Relaxed structures: F-43m GaSb(110) on Pnma SrTa2O6(001)

3 cells of GaSb(110) on 1 of SrTa2O6(001), with [1-1-2] along [010]; the film is strained by +4.0% and +1.9% in the plane and −1.3% along its normal. The learned potential PET-MAD placed the film on the substrate, for up to three pairs of terminations. DFT then relaxed up to 6 Å on each side of the interface, with the rest of the substrate held and the rest of the film rigid, and the same atoms of each slab alone.

The strained slab of F-43m GaSb(110) alone (33 Ga and 33 Sb atoms), relaxed in r2SCAN+rVV10:
66
Lattice="7.6219 0 0 0 11.0044 0 0 0 35.84" pbc="T T F"
Sb 0.793 3.103 7.068
Sb 5.875 6.77 7.068
Sb 3.332 10.438 7.069
Ga 1.031 0.545 7.807
Ga 6.113 4.212 7.806
Ga 3.572 7.88 7.806
Ga 4.449 0.281 9.344
Ga 1.909 3.948 9.344
Ga 6.99 7.617 9.344
Sb 4.426 2.995 9.417
Sb 1.885 6.662 9.417
Sb 6.966 10.331 9.417
Ga 0.669 0.302 11.536
Sb 0.659 3.026 11.517
Ga 5.751 3.97 11.536
Sb 5.74 6.695 11.517
Ga 3.21 7.638 11.536
Sb 3.199 10.363 11.517
Ga 4.474 0.301 13.659
Sb 4.451 3.024 13.658
Ga 1.933 3.97 13.659
Sb 1.911 6.692 13.658
Ga 7.014 7.638 13.659
Sb 6.992 10.36 13.658
Ga 0.663 0.301 15.79
Sb 0.64 3.024 15.79
Ga 5.744 3.97 15.79
Sb 5.722 6.692 15.79
Ga 3.203 7.638 15.79
Sb 3.181 10.36 15.79
Ga 4.474 0.301 17.921
Sb 4.451 3.024 17.921
Ga 1.933 3.97 17.921
Sb 1.911 6.692 17.921
Ga 7.014 7.638 17.921
Sb 6.992 10.36 17.921
Ga 0.663 0.301 20.053
Sb 0.64 3.024 20.052
Ga 5.744 3.97 20.053
Sb 5.722 6.692 20.052
Ga 3.203 7.638 20.053
Sb 3.181 10.36 20.052
Ga 4.474 0.301 22.184
Sb 4.451 3.024 22.184
Ga 1.933 3.97 22.184
Sb 1.911 6.692 22.184
Ga 7.014 7.638 22.184
Sb 6.992 10.36 22.184
Ga 0.668 0.307 24.312
Sb 0.655 3.031 24.325
Ga 5.75 3.975 24.312
Sb 5.736 6.7 24.325
Ga 3.209 7.643 24.312
Sb 3.196 10.368 24.325
Sb 4.427 3.006 26.431
Sb 1.886 6.675 26.431
Sb 6.968 10.343 26.431
Ga 4.451 0.289 26.517
Ga 1.91 3.958 26.517
Ga 6.992 7.626 26.517
Ga 1.019 0.571 28.047
Ga 6.101 4.239 28.047
Ga 3.56 7.907 28.047
Sb 0.786 3.128 28.794
Sb 5.867 6.796 28.794
Sb 3.326 10.465 28.794
